Relaxed point defects in LaMnBi2 (P4/nmm)

Each is one defect in a periodic cell, named by the atoms that it adds and removes. Nearby atoms may have rearranged, and its site needn't be the most stable one. Unless it was free, the lattice is the bulk crystal's, which may come from another functional.

One Mn vacancy (Bi40La20Mn19, net moment 3.5 μB), relaxed in r2SCAN:
79
Lattice="-4.5099 9.0198 0 9.0198 4.5099 0 -4.5099 13.5298 -22.6135" pbc="T T T"
Bi -3.382 16.91 -22.584
Bi 1.123 16.908 -22.59
Bi -5.632 19.161 -22.607
Bi -1.131 19.173 -22.609
Bi 3.392 19.166 -22.588
Bi -7.889 21.429 -22.588
Bi -3.383 21.425 -22.584
Bi 1.127 21.423 -22.608
Bi -5.637 23.676 -22.581
Bi -1.137 23.678 -22.588
La 1.096 19.159 -19.97
La 1.157 23.686 -19.969
La -3.341 14.656 -19.913
La 1.086 14.659 -19.914
La -3.381 19.168 -19.949
Bi -5.65 16.885 -18.861
Bi 3.382 16.914 -18.908
Bi -1.116 21.451 -18.858
Bi -1.125 16.928 -18.66
Bi -5.64 21.405 -18.663
Mn -3.488 12.329 -16.967
Mn 3.463 14.681 -16.967
Mn -3.454 17.019 -16.955
Mn 1.232 16.985 -16.966
Mn -5.614 19.085 -16.954
Mn 3.298 19.147 -16.966
Mn -1.148 19.248 -16.952
Mn -3.312 21.316 -16.954
Mn 1.128 21.419 -16.96
Bi -3.398 14.659 -15.262
Bi 1.143 14.656 -15.261
Bi -3.353 10.134 -15.062
Bi 1.1 19.178 -15.057
Bi -3.382 19.166 -15.011
La -1.126 12.443 -14.009
La 3.373 12.432 -13.951
La -5.629 16.881 -13.95
La -1.129 16.87 -14.006
La 3.383 16.911 -13.972
Bi 3.382 10.137 -11.333
Bi -1.127 10.156 -11.334
Bi -3.38 12.403 -11.336
Bi 1.121 12.407 -11.33
Bi 5.637 12.402 -11.312
Bi -5.643 14.652 -11.313
Bi -1.127 14.656 -11.341
Bi 3.389 14.661 -11.313
Bi -3.378 16.91 -11.33
Bi 1.124 16.912 -11.335
La -3.379 10.15 -8.688
La 1.127 10.148 -8.693
La 5.633 10.145 -8.687
La -3.382 14.655 -8.69
La 1.126 14.659 -8.689
Bi -1.127 7.891 -7.533
Bi 3.38 7.891 -7.529
Bi -1.127 12.404 -7.53
Bi 3.381 12.403 -7.53
Bi 3.382 16.912 -7.529
Mn -1.127 5.639 -5.653
Mn 3.382 5.637 -5.652
Mn -3.381 7.892 -5.655
Mn 1.125 7.892 -5.654
Mn 5.637 7.893 -5.653
Mn -1.127 10.145 -5.655
Mn 3.384 10.148 -5.653
Mn -3.382 12.403 -5.653
Mn 1.128 12.405 -5.654
Mn 3.382 14.656 -5.652
Bi 1.128 5.638 -3.776
Bi 5.637 5.637 -3.775
Bi -3.38 10.146 -3.778
Bi 1.127 10.149 -3.778
Bi 5.639 10.149 -3.776
La -1.124 3.379 -2.619
La -1.125 7.893 -2.617
La 3.38 7.897 -2.619
La -1.129 12.401 -2.618
La 3.383 12.402 -2.614
